Relaxed structures from a DFT study of these cases:
- tetrakis(ethylmethylamido)hafnium adsorbed on a full inhibitor layer of butylphosphonic acid (bound by BuPO3H2 + OH* → PC4H10O3* + H2O; 3.4 per nm²) on amorphous SiO2 with 4.1 OH per nm²
- the reaction [C4H9O3P]H* + Hf(NEtMe)4 → [C4H9O3P]Hf(NEtMe)3* + HNEtMe (Hf(NEtMe)4 = tetrakis(ethylmethylamido)hafnium) at a full inhibitor layer of butylphosphonic acid (bound by BuPO3H2 + OH* → PC4H10O3* + H2O; 3.4 per nm²) on amorphous SiO2 with 4.1 OH per nm²
- the reaction O-H* + Hf(NEtMe)4 → O-Hf(NEtMe)3* + HNEtMe (Hf(NEtMe)4 = tetrakis(ethylmethylamido)hafnium) at a full inhibitor layer of butylphosphonic acid (bound by BuPO3H2 + OH* → PC4H10O3* + H2O; 3.4 per nm²) on amorphous SiO2 with 4.1 OH per nm²
- tetrakis(ethylmethylamido)hafnium adsorbed on a full inhibitor layer of butylphosphonic acid (bound by BuPO3H2 + OH* → PC4H10O3* + H2O; 3.4 per nm²), less one molecule per cell, on amorphous SiO2 with 4.1 OH per nm²
- the reaction O-H* + Hf(NEtMe)4 → O-Hf(NEtMe)3* + HNEtMe (Hf(NEtMe)4 = tetrakis(ethylmethylamido)hafnium) at a full inhibitor layer of butylphosphonic acid (bound by BuPO3H2 + OH* → PC4H10O3* + H2O; 3.4 per nm²), less one molecule per cell, on amorphous SiO2 with 4.1 OH per nm²
- the reaction [C4H9O3P]H* + Hf(NEtMe)4 → [C4H9O3P]Hf(NEtMe)3* + HNEtMe (Hf(NEtMe)4 = tetrakis(ethylmethylamido)hafnium) at a full inhibitor layer of butylphosphonic acid (bound by BuPO3H2 + OH* → PC4H10O3* + H2O; 3.4 per nm²), less one molecule per cell, on amorphous SiO2 with 4.1 OH per nm²

They can include metastable forms and reference structures, such as a clean host or a free molecule. Learned potentials proposed many of the starting structures, and made any amorphous part.

A slab (C20H57O70P5Si29), relaxed in r2SCAN+rVV10 with the first 34 atoms held:
181
Lattice="12.0481 0 0 -0.1842 12.0409 0 0 0 30" pbc="T T F"
H 6.495 8.504 6
H 1.397 2.37 6.221
H 5.891 4.253 6.189
H 11.44 11.547 6.236
O 0.269 11.591 6.618
O 0.771 2.226 6.933
O 8.161 3.645 7.092
H 10.633 4.226 7.212
Si 6.606 3.958 7.436
Si 6.571 8.685 7.449
Si 0.771 0.764 7.654
O 7.192 10.182 7.744
H 2.94 4.14 7.884
Si 9.444 3.98 8.027
O 5.941 2.668 8.148
O 7.549 7.546 8.092
O 5.076 8.57 8.086
O 2.237 0.405 8.21
O 6.488 5.182 8.481
O 9.145 0.083 8.704
O 11.695 0.874 8.784
O 9.067 5.368 8.81
O 3.884 10.753 8.875
O 9.703 2.679 8.951
Si 7.654 6.183 8.968
Si 7.948 10.878 9.001
Si 3.326 0.06 9.346
Si 10.2 1.178 9.301
Si 4.285 9.267 9.312
O 8.806 9.659 9.647
O 2.968 8.441 9.835
O 6.863 11.426 10.101
O 5.329 9.28 10.562
O 2.308 11.819 10.685
Si 2.994 4.303 9.334
O 3.022 5.898 9.474
O 4.477 1.158 9.662
Si 5.353 2.519 9.661
O 4.357 3.735 9.99
O 1.77 3.636 10.164
O 7.3 6.475 10.51
Si 2.853 7.028 10.583
O 6.519 2.656 10.8
O 10.315 1.075 10.903
Si 9.193 9.481 11.213
O 1.406 6.815 11.282
O 10.683 10.017 11.426
O 11.715 3.222 11.583
O 4.124 7.047 11.602
Si 1.276 3.326 11.682
O 9.013 7.971 11.744
Si 7.096 11.477 11.714
O 9.043 3.144 11.802
Si 4.982 8.4 11.926
O 7.912 0.866 12.045
Si 10.446 2.303 11.967
Si 7.599 2.436 11.986
Si 7.679 7.071 11.953
Si 1.999 0.329 12.114
O 8.174 10.36 12.101
O 2.005 1.959 12.205
O 0.294 11.9 12.249
O 6.415 7.938 12.532
O 1.614 4.599 12.659
Si 1.102 6.141 12.728
Si 11.474 10.628 12.687
O 5.864 11.316 12.765
O 4.007 9.27 12.885
O 8.046 5.882 12.968
O 0.421 9.421 13.107
O 11.595 6.246 13.228
O 2.697 11.623 13.253
O 10.732 1.722 13.434
O 7.046 2.777 13.497
H 5.732 4.165 13.683
O 1.855 7.16 13.768
O 10.468 11.168 13.836
O 5.322 5.019 13.916
Si 3.331 10.298 13.943
Si 1.106 8.532 14.266
Si 5.883 11.35 14.409
Si 10.281 0.573 14.491
O 9.291 4.165 14.531
Si 8.529 5.565 14.472
O 8.717 0.903 14.713
H 4.185 7.148 14.691
Si 7.427 1.851 14.818
Si 11.221 6.619 14.782
O 2.258 9.489 14.87
O 7.053 10.359 14.926
O 6.197 0.81 14.971
O 9.608 6.725 14.969
O 4.48 10.786 14.952
O -0.124 8.032 15.208
H 9.728 3.928 15.415
P 5.639 5.454 15.404
O 7.219 5.705 15.445
H 5.581 7.832 15.537
C 4.824 7.045 15.571
O 11.932 5.51 15.709
O 11.126 0.838 15.842
H 8.632 8.014 15.882
O 7.517 2.803 16.12
P 7.882 10.023 16.248
O 9.231 10.604 16.203
H 0.621 10.794 16.214
O 7.861 8.442 16.299
O 5.217 4.481 16.43
O 0.969 3.504 16.541
O 10.454 3.758 16.772
P 11.801 4.398 16.83
H 3.352 8.013 16.798
H 3.308 6.254 16.874
C 3.98 7.118 16.85
H 0.877 2.56 17.028
H 11.286 10.138 17.08
H 2.905 10.55 17.247
C 0.079 10.826 17.165
P 11.629 0.433 17.286
H 5.334 3.102 17.38
H 5.889 9.991 17.542
C 6.864 10.479 17.637
H 6.708 11.561 17.587
O 0.629 1.406 17.716
P 7.34 2.562 17.688
H 2.539 0.065 17.839
H 7.541 4.916 17.785
H 11.358 7.227 17.797
O 5.795 2.379 17.885
H 9.559 0.838 18.131
H 5.599 6.406 18.088
C 4.801 7.154 18.137
C 2.439 11.051 18.103
O 8.082 1.371 18.165
H 5.296 8.126 18.228
O 10.437 0.362 18.269
C 1.041 10.477 18.31
C 7.839 4.1 18.447
C 0.031 5.273 18.367
H 1.086 5.567 18.383
H 1.1 9.385 18.394
H 8.931 4.081 18.466
H 10.127 6.2 18.518
C 11.182 6.489 18.589
C 7.574 10.121 18.947
H 8.575 10.563 18.93
H 7.708 9.035 19.001
H 11.947 4.535 19.167
H 4.296 11.372 19.16
H 0.632 10.832 19.263
C 3.323 10.912 19.33
H 3.574 5.858 19.359
C 3.943 6.887 19.365
H 3.075 7.553 19.391
H 10.665 9.101 19.388
H 3.486 9.863 19.597
H 6.159 4.329 19.784
C 7.251 4.295 19.845
H 7.522 6.426 19.84
C 11.444 7.15 19.939
H 0.449 7.446 19.992
H 6.639 11.681 20.078
H 9.499 8.059 20.197
C 10.549 8.355 20.179
C 6.837 10.61 20.187
H 2.872 11.407 20.193
H 4.503 7.039 20.29
H 5.864 10.115 20.257
H 7.5 3.439 20.481
H 8.859 5.539 20.546
C 7.765 5.577 20.491
H 11.297 6.411 20.735
H 10.773 8.842 21.13
H 8.606 10.856 21.412
C 7.635 10.357 21.458
H 7.819 9.289 21.601
H 6.098 5.866 21.847
C 7.189 5.808 21.88
H 7.561 6.735 22.319
H 7.108 10.724 22.34
H 7.454 4.99 22.554

A slab (C20H57O70P5Si29), relaxed in r2SCAN+rVV10 with the first 34 atoms held:
181
Lattice="12.0481 0 0 -0.1842 12.0409 0 0 0 30" pbc="T T F"
H 6.495 8.504 6
H 1.397 2.37 6.221
H 5.891 4.253 6.189
H 11.44 11.547 6.236
O 0.269 11.591 6.618
O 0.771 2.226 6.933
O 8.161 3.645 7.092
H 10.633 4.226 7.212
Si 6.606 3.958 7.436
Si 6.571 8.685 7.449
Si 0.771 0.764 7.654
O 7.192 10.182 7.744
H 2.94 4.14 7.884
Si 9.444 3.98 8.027
O 5.941 2.668 8.148
O 7.549 7.546 8.092
O 5.076 8.57 8.086
O 2.237 0.405 8.21
O 6.488 5.182 8.481
O 9.145 0.083 8.704
O 11.695 0.874 8.784
O 9.067 5.368 8.81
O 3.884 10.753 8.875
O 9.703 2.679 8.951
Si 7.654 6.183 8.968
Si 7.948 10.878 9.001
Si 3.326 0.06 9.346
Si 10.2 1.178 9.301
Si 4.285 9.267 9.312
O 8.806 9.659 9.647
O 2.968 8.441 9.835
O 6.863 11.426 10.101
O 5.329 9.28 10.562
O 2.308 11.819 10.685
Si 2.988 4.304 9.335
O 2.981 5.898 9.489
O 4.471 1.165 9.663
Si 5.348 2.526 9.658
O 4.359 3.749 9.984
O 1.777 3.612 10.161
O 7.304 6.476 10.512
Si 2.84 7.033 10.598
O 6.516 2.667 10.79
O 10.322 1.085 10.901
Si 9.205 9.485 11.212
O 1.408 6.822 11.336
O 10.695 10.013 11.44
O 11.722 3.248 11.579
O 4.129 7.044 11.596
Si 1.287 3.321 11.683
O 9.016 7.976 11.744
Si 7.107 11.481 11.713
O 9.04 3.16 11.78
Si 10.448 2.328 11.947
Si 4.983 8.399 11.924
O 7.904 0.879 12.039
Si 7.597 2.452 11.974
Si 7.68 7.078 11.954
Si 2.011 0.318 12.123
O 8.196 10.376 12.098
O 1.997 1.948 12.214
O 0.316 11.87 12.282
O 6.418 7.948 12.53
O 1.665 4.584 12.66
Si 11.471 10.616 12.719
Si 1.147 6.123 12.783
O 5.888 11.29 12.771
O 4.001 9.262 12.881
O 8.038 5.897 12.979
O 0.382 9.388 13.165
O 2.732 11.627 13.256
O 10.732 1.741 13.404
O 11.666 6.149 13.366
O 7.042 2.804 13.481
H 5.729 4.201 13.725
O 1.895 7.163 13.806
O 10.46 11.189 13.849
Si 3.352 10.296 13.949
O 5.318 5.049 13.974
Si 1.122 8.522 14.309
Si 5.915 11.348 14.415
Si 10.28 0.611 14.476
O 9.292 4.182 14.529
Si 8.533 5.584 14.48
O 8.717 0.941 14.699
H 4.302 7.238 14.709
Si 7.415 1.872 14.799
O 6.19 0.823 14.938
Si 11.239 6.588 14.887
O 2.267 9.509 14.879
O 9.617 6.749 14.961
O 7.115 10.412 14.964
O 4.521 10.754 14.952
O -0.075 7.996 15.28
H 9.674 3.911 15.43
P 5.655 5.479 15.462
O 7.24 5.719 15.478
C 4.877 7.09 15.627
H 5.664 7.848 15.656
O 11.144 0.945 15.791
H 8.738 8.081 15.782
O 11.783 5.506 15.957
O 7.474 2.82 16.105
H 0.741 11.049 16.201
O 8 8.491 16.271
P 7.958 10.071 16.278
O 9.277 10.722 16.273
O 5.233 4.509 16.491
O 10.267 3.685 16.825
H 3.218 6.378 16.812
C 3.952 7.19 16.847
H 3.393 8.128 16.767
H 3.083 11.034 17.077
P 11.746 0.717 17.224
P 11.291 4.69 17.243
H 11.494 10.415 17.205
C 0.265 11.137 17.183
H 5.248 2.971 17.336
O 0.74 1.745 17.512
H 5.973 9.877 17.567
H 2.741 0.527 17.747
P 7.264 2.481 17.652
H 0.622 3.054 17.728
C 6.924 10.405 17.687
H 6.725 11.479 17.701
O 5.718 2.223 17.781
O 0.512 4.127 17.884
H 7.505 4.829 17.862
H 9.635 6.218 17.955
H 11.476 7.825 18.025
C 2.674 11.508 17.975
H 9.652 0.957 18.059
O 8.046 1.296 18.077
H 5.304 6.265 18.242
C 4.673 7.157 18.19
O 10.598 0.704 18.269
H 5.345 8.019 18.266
C 1.31 10.898 18.28
C 10.59 5.884 18.379
H 1.423 9.816 18.417
C 7.659 3.984 18.535
H 8.726 3.917 18.746
C 11.423 7.083 18.829
H 7.878 8.919 18.927
H 4.603 11.801 18.915
H 0.403 6.775 19.045
C 7.66 9.993 18.967
H 8.624 10.511 18.996
C 3.643 11.336 19.133
H 0.945 11.284 19.238
H 10.331 5.28 19.256
H 3.002 7.999 19.289
H 3.097 6.237 19.354
C 3.693 7.154 19.355
H 3.817 10.278 19.352
H 5.786 4.218 19.585
C 6.853 4.162 19.823
H 11.246 9.791 19.751
H 7.126 6.292 19.932
H 9.722 7.853 19.89
H 3.251 11.799 20.043
C 10.791 7.701 20.076
H 5.93 9.769 20.23
C 6.888 10.3 20.243
H 4.208 7.223 20.315
H 6.65 11.368 20.269
H 6.979 3.286 20.468
C 11.42 9.016 20.501
C 7.27 5.418 20.581
H 0.452 8.916 20.633
H 8.343 5.375 20.799
H 10.855 6.972 20.892
H 10.999 9.369 21.443
H 7.927 8.844 21.471
C 7.682 9.91 21.482
H 8.623 10.464 21.527
H 5.415 5.623 21.682
C 6.489 5.598 21.875
H 6.761 6.524 22.384
H 7.127 10.115 22.398
H 6.68 4.771 22.562

A slab (C32H89HfN4O70P5Si29), relaxed in r2SCAN+rVV10 with the first 34 atoms held:
230
Lattice="12.0481 0 0 -0.1842 12.0409 0 0 0 32.5" pbc="T T F"
H 6.495 8.504 6
H 1.397 2.37 6.221
H 5.891 4.253 6.189
H 11.44 11.547 6.236
O 0.269 11.591 6.618
O 0.771 2.226 6.933
O 8.161 3.645 7.092
H 10.633 4.226 7.212
Si 6.606 3.958 7.436
Si 6.571 8.685 7.449
Si 0.771 0.764 7.654
O 7.192 10.182 7.744
H 2.94 4.14 7.884
Si 9.444 3.98 8.027
O 5.941 2.668 8.148
O 7.549 7.546 8.092
O 5.076 8.57 8.086
O 2.237 0.405 8.21
O 6.488 5.182 8.481
O 9.145 0.083 8.704
O 11.695 0.874 8.784
O 9.067 5.368 8.81
O 3.884 10.753 8.875
O 9.703 2.679 8.951
Si 7.654 6.183 8.968
Si 7.948 10.878 9.001
Si 3.326 0.06 9.347
Si 10.2 1.178 9.301
Si 4.285 9.267 9.312
O 8.806 9.659 9.647
O 2.968 8.441 9.835
O 6.863 11.426 10.101
O 5.329 9.28 10.562
O 2.308 11.819 10.685
Si 2.982 4.298 9.336
O 2.921 5.886 9.53
O 4.467 1.17 9.663
Si 5.349 2.528 9.661
O 4.366 3.76 9.981
O 1.78 3.551 10.13
O 7.288 6.48 10.501
Si 2.806 7.045 10.622
O 6.516 2.651 10.801
O 10.343 1.101 10.905
Si 9.198 9.487 11.214
O 1.378 6.851 11.388
O 10.683 10.022 11.459
O 11.732 3.271 11.591
O 4.11 7.051 11.603
Si 1.301 3.313 11.663
O 9.023 7.972 11.724
Si 7.101 11.483 11.712
O 9.044 3.16 11.782
Si 7.692 7.071 11.936
Si 4.984 8.395 11.923
O 7.933 0.867 12.046
Si 10.46 2.345 11.954
Si 7.607 2.436 11.978
Si 2.013 0.307 12.126
O 8.168 10.357 12.097
O 1.988 1.937 12.216
O 0.329 11.836 12.299
O 6.424 7.929 12.518
O 1.734 4.591 12.595
O 5.857 11.334 12.745
Si 1.179 6.104 12.834
Si 11.449 10.613 12.75
O 8.111 5.868 12.91
O 4.013 9.269 12.884
O 0.299 9.36 13.251
O 2.743 11.63 13.258
O 10.746 1.784 13.428
O 7.048 2.79 13.484
H 5.795 4.21 13.475
O 11.766 5.996 13.567
O 5.424 5.093 13.662
O 1.926 7.179 13.821
O 10.436 11.251 13.836
Si 3.349 10.293 13.955
Si 8.583 5.539 14.412
Si 1.116 8.507 14.356
Si 5.9 11.359 14.39
Si 10.279 0.658 14.491
O 9.316 4.129 14.522
H 4.187 7.159 14.496
H 2.71 2.961 14.578
O 8.717 0.969 14.759
Si 7.398 1.886 14.83
O 6.185 0.821 14.946
O 9.636 6.714 14.928
O 2.258 9.521 14.886
O 7.115 10.409 14.862
Si 11.261 6.525 15.044
H 5.732 7.84 15.019
O 4.519 10.76 14.952
H 1.177 3.652 15.118
P 5.667 5.5 15.173
C 4.947 7.13 15.281
C 2.229 3.517 15.384
H 2.71 4.495 15.432
O 7.241 5.662 15.353
O -0.011 7.925 15.373
H 9.584 3.915 15.497
H 8.583 7.905 15.687
O 11.114 0.93 15.856
O 9.358 10.31 16.048
O 7.404 2.825 16.144
O 5.117 4.519 16.129
O 7.784 8.332 16.056
P 7.951 9.904 16.125
O 11.597 5.543 16.293
H -0.014 10.711 16.303
H 1.669 1.894 16.631
C 4.308 7.486 16.627
H 4.084 8.555 16.599
H 2.226 11.78 16.606
C 2.336 2.748 16.69
H 3.336 6.986 16.708
H 3.335 2.355 16.857
O 9.884 3.825 16.934
H 5.119 3.211 17.068
P 11.216 0.496 17.386
H 3.281 5.116 17.424
H 8.938 6.554 17.433
H 5.975 9.986 17.391
C 11.861 10.937 17.359
P 10.707 4.93 17.522
C 6.989 10.371 17.544
O 5.445 2.454 17.633
H 1.108 4.055 17.558
H 3.853 10.256 17.599
H 6.924 11.464 17.553
P 7.005 2.586 17.672
H 6.144 7.58 17.748
H 11.105 10.223 17.679
C 2.241 11.676 17.699
N 1.922 3.536 17.869
H 7.279 4.929 17.93
C 5.137 7.173 17.869
H 4.383 11.909 17.947
O 9.814 0.21 17.95
H 5.251 6.09 17.96
H 10.248 8.398 17.961
H 1.407 9.714 18.031
H 2.253 0.621 18.123
H 9.043 0.863 18.056
O 11.952 1.57 18.114
C 9.732 6.306 18.138
C 1.108 10.765 18.146
C 3.6 11.172 18.134
O 7.635 1.371 18.242
C 2.895 4.557 18.273
H 11.609 7.397 18.423
C 7.412 4.061 18.58
O 11.647 4.544 18.631
C 10.534 7.543 18.582
H 8.474 3.96 18.799
H 3.735 4.086 18.782
H 7.489 8.782 18.914
C 7.565 9.874 18.87
H 8.63 10.122 18.921
H 2.416 5.238 18.974
H 9.228 5.888 19.012
C 4.48 7.722 19.126
H 4.475 8.811 19.128
H 3.44 7.394 19.191
H 0.929 10.918 19.214
H 3.602 10.944 19.203
H 3.555 2.23 19.523
H 5.554 4.282 19.679
Hf 0.501 2.844 19.817
C 6.625 4.204 19.882
H 5.77 10.398 19.941
H 4.986 7.389 20.033
H 0.779 6.112 20.068
H 6.942 6.322 20.075
C 10.283 7.848 20.055
H 10.807 9.955 20.063
C 6.852 10.489 20.072
H 7.066 11.562 20.095
H 9.214 8.022 20.206
H 3.818 0.712 20.335
H 10.802 0.286 20.38
C 3.325 1.688 20.443
H 0.107 8.873 20.428
H 9.209 1.009 20.483
N 1.885 1.487 20.548
H 6.756 3.301 20.487
H 10.529 6.952 20.633
C 11.083 9.029 20.577
C 7.077 5.42 20.684
N 10.826 2.322 20.81
C 10.212 1.014 20.945
H 8.151 5.346 20.884
C 0.969 5.803 21.101
H 3.119 6.054 21.103
H 8.974 3.246 21.205
H 10.377 4.338 21.196
N 0.989 4.359 21.165
H 2.005 11.543 21.204
H 0.543 0.111 21.408
H 2.225 7.548 21.43
H 6.984 8.774 21.39
C 7.266 9.831 21.379
C 1.593 0.396 21.454
C 10.037 3.339 21.48
H 8.347 9.885 21.52
C 3.958 2.417 21.629
H 5.047 2.366 21.572
H 3.658 3.466 21.642
C 2.247 6.47 21.611
H 10.917 9.184 21.645
H 0.126 6.197 21.7
H 5.251 5.642 21.839
C 6.327 5.554 22.002
H 6.794 10.31 22.238
C 10.081 0.544 22.394
H 9.588 11.538 22.431
H 1.814 0.633 22.508
H 3.656 1.967 22.576
H 0.931 2.847 22.634
H 10.089 3.277 22.575
C 1.089 3.923 22.551
H 6.491 4.675 22.63
H 6.656 6.431 22.562
H 2.38 6.319 22.683
H 11.031 0.643 22.922
H 9.333 1.124 22.937
H 2.062 4.14 23.01
H 0.321 4.42 23.167

A slab (C29H80HfN3O70P5Si29), relaxed in r2SCAN+rVV10 with the first 34 atoms held:
217
Lattice="12.0481 0 0 -0.1842 12.0409 0 0 0 32.5" pbc="T T F"
H 6.495 8.504 6
H 1.397 2.37 6.221
H 5.891 4.253 6.189
H 11.44 11.547 6.236
O 0.269 11.591 6.618
O 0.771 2.226 6.933
O 8.161 3.645 7.092
H 10.633 4.226 7.212
Si 6.606 3.958 7.436
Si 6.571 8.685 7.449
Si 0.771 0.764 7.654
O 7.192 10.182 7.744
H 2.94 4.14 7.884
Si 9.444 3.98 8.027
O 5.941 2.668 8.148
O 7.549 7.546 8.092
O 5.076 8.57 8.086
O 2.237 0.405 8.21
O 6.488 5.182 8.481
O 9.145 0.083 8.704
O 11.695 0.874 8.784
O 9.067 5.368 8.81
O 3.884 10.753 8.875
O 9.703 2.679 8.951
Si 7.654 6.183 8.968
Si 7.948 10.878 9.001
Si 3.326 0.06 9.347
Si 10.2 1.178 9.301
Si 4.285 9.267 9.312
O 8.806 9.659 9.647
O 2.968 8.441 9.835
O 6.863 11.426 10.101
O 5.329 9.28 10.562
O 2.308 11.819 10.685
Si 2.994 4.307 9.335
O 2.963 5.899 9.497
O 4.467 1.169 9.66
Si 5.349 2.525 9.659
O 4.371 3.758 9.981
O 1.79 3.598 10.156
O 7.307 6.468 10.512
Si 2.821 7.036 10.606
O 6.514 2.64 10.799
O 10.333 1.105 10.904
Si 9.196 9.485 11.214
O 1.386 6.817 11.347
O 10.676 10.041 11.447
O 11.724 3.279 11.557
O 4.115 7.043 11.599
Si 1.292 3.325 11.677
O 9.024 7.972 11.734
Si 7.103 11.482 11.711
O 9.027 3.172 11.775
Si 10.449 2.365 11.933
Si 4.984 8.391 11.919
Si 7.599 2.434 11.981
Si 7.695 7.067 11.952
Si 2.015 0.317 12.125
O 7.934 0.866 12.056
O 8.166 10.354 12.097
O 1.986 1.947 12.215
O 0.327 11.858 12.293
O 6.42 7.926 12.522
O 1.68 4.585 12.655
Si 11.437 10.64 12.736
O 5.861 11.325 12.744
Si 1.138 6.115 12.802
O 3.999 9.263 12.867
O 8.1 5.885 12.961
O 0.282 9.386 13.237
O 2.747 11.633 13.253
O 10.735 1.826 13.412
O 7.033 2.783 13.484
O 11.685 6.08 13.458
H 5.766 4.194 13.553
O 5.368 5.066 13.732
O 1.883 7.186 13.792
O 10.421 11.287 13.815
Si 3.348 10.29 13.941
Si 1.089 8.52 14.335
Si 5.914 11.338 14.387
Si 10.285 0.697 14.471
Si 8.532 5.549 14.476
H 4.138 7.165 14.474
O 9.246 4.127 14.586
O 8.731 1 14.786
Si 7.39 1.888 14.834
O 2.243 9.522 14.861
O 7.143 10.4 14.856
O 4.531 10.729 14.937
O 6.199 0.798 14.951
Si 11.25 6.531 14.98
O 9.618 6.685 15.015
P 5.591 5.516 15.234
H 5.59 7.894 15.181
C 4.824 7.13 15.323
O -0.048 7.939 15.342
O 7.174 5.698 15.392
H 9.613 3.9 15.514
O 11.163 0.974 15.808
H 8.548 7.89 15.832
O 9.399 10.285 16.038
O 7.354 2.844 16.136
O 11.753 5.465 16.094
P 7.979 9.929 16.135
O 5.041 4.572 16.228
O 7.756 8.361 16.156
H -0.085 10.69 16.255
H 2.262 11.746 16.294
H 3.487 8.274 16.539
C 4.046 7.338 16.626
H 3.308 6.535 16.734
O 10.138 3.719 16.933
H 5.016 3.197 17.136
P 11.262 0.542 17.327
C -0.155 10.982 17.305
P 11.104 4.767 17.396
H 6.006 10.211 17.371
C 2.288 11.812 17.388
H 4.624 0.041 17.51
C 7.047 10.507 17.531
H 7.073 11.6 17.534
H 2.263 0.811 17.644
H 3.901 10.395 17.598
O 5.413 2.46 17.677
P 6.966 2.672 17.673
H 7.205 5.04 17.74
H 11.19 10.276 17.745
H 9.285 6.275 17.755
H 5.631 8.215 17.779
O 9.846 0.303 17.894
H 5.505 6.479 17.949
C 4.914 7.397 17.873
H 10.809 8.1 17.869
H 1.541 9.866 17.912
C 3.664 11.421 17.896
H 9.124 0.994 18.037
C 1.21 10.91 17.981
O -0.003 1.567 18.081
O 7.671 1.532 18.31
O 0.207 4.307 18.272
C 10.219 6.06 18.283
C 7.343 4.229 18.455
H 8.407 4.164 18.681
H -0.011 7.173 18.71
C 10.959 7.348 18.652
H 7.578 8.873 18.835
C 7.561 9.969 18.864
H 8.593 10.302 19.012
H 1.11 11.128 19.047
H 3.704 11.466 18.987
C 4.078 7.569 19.129
H 3.496 8.495 19.096
H 9.925 5.551 19.208
H 3.374 6.741 19.235
H 5.474 4.611 19.478
C 6.53 4.464 19.73
H 3.808 1.745 19.794
Hf 0.261 2.83 19.841
H 3.008 3.3 19.885
H 1.167 5.968 19.937
H 6.928 6.571 19.917
H 9.389 8.079 19.933
H 10.988 9.973 19.861
H 5.664 10.111 19.862
H 4.696 7.598 20.029
C 10.462 7.871 19.998
C 6.698 10.431 20.032
H 6.685 11.526 20.052
H 11.028 0.158 20.362
C 3.128 2.343 20.42
H 6.571 3.571 20.363
H 9.322 0.502 20.545
N 1.825 1.701 20.515
C 7.05 5.662 20.519
H 0.235 8.943 20.48
C 11.202 9.105 20.489
N 10.596 2.169 20.694
H 8.589 2.796 20.743
H 8.127 5.549 20.677
H 10.569 7.065 20.731
C 10.317 0.761 20.938
H 2.478 11.828 20.851
H 9.801 4.077 21.003
C 1.074 5.756 21.005
H 0.739 11.948 21.128
C 1.867 0.448 21.231
C 9.554 3.033 21.209
N 0.52 4.428 21.161
H 3.187 5.312 21.237
H 0.383 6.507 21.425
H 7.191 8.784 21.351
C 7.2 9.878 21.358
H 2.764 7.004 21.535
H 10.912 9.359 21.51
H 8.228 10.197 21.548
H 4.687 3.226 21.641
C 2.434 5.972 21.671
H 5.281 5.953 21.748
C 3.793 2.613 21.768
C 6.359 5.82 21.866
H 4.097 1.683 22.25
H 6.585 10.212 22.196
H 2.046 0.575 22.308
H 9.429 2.949 22.297
C 10.408 0.367 22.411
H 3.109 3.138 22.435
H 6.743 6.681 22.416
H 6.516 4.934 22.485
H 10.076 11.333 22.532
C 0.285 4.133 22.566
H 11.824 3.175 22.68
H 2.396 5.781 22.744
H 11.387 0.625 22.82
H 9.647 0.869 23.009
H 11.702 4.908 23.033
H 1.207 4.071 23.159
